Relaxed crystal structures

BaNd2ZnO5 (I4/mcm), relaxed in r2SCAN+rVV10:
{"group": "I4/mcm", "cell": {"a": 6.745, "c": 11.518}, "sites": [["Ba", "4a", 0, 0, 0.25], ["Nd", "8h", 0.1719, 0.6719, 0], ["Zn", "4b", 0, 0.5, 0.25], ["O", "4c", 0, 0, 0], ["O", "16l", 0.1445, 0.6445, 0.3686]]}

RbLiZn2O3 (P42/mnm), relaxed in r2SCAN+rVV10:
{"group": "P4_2/mnm", "cell": {"a": 10.253, "c": 3.405}, "sites": [["Rb", "4f", 0.1094, 0.1094, 0], ["Li", "4g", 0.2005, 0.7995, 0], ["Zn", "8i", 0.1723, 0.4276, 0], ["O", "4f", 0.36, 0.36, 0], ["O", "8i", 0.1546, 0.6152, 0]]}

LiZnAsO4 (I-4), relaxed in r2SCAN+rVV10:
{"group": "I-4", "cell": {"a": 4.765, "c": 7.752}, "sites": [["Li", "2a", 0, 0, 0], ["Zn", "2b", 0, 0, 0.5], ["As", "2c", 0, 0.5, 0.25], ["O", "8g", 0.2049, 0.293, 0.3747]]}
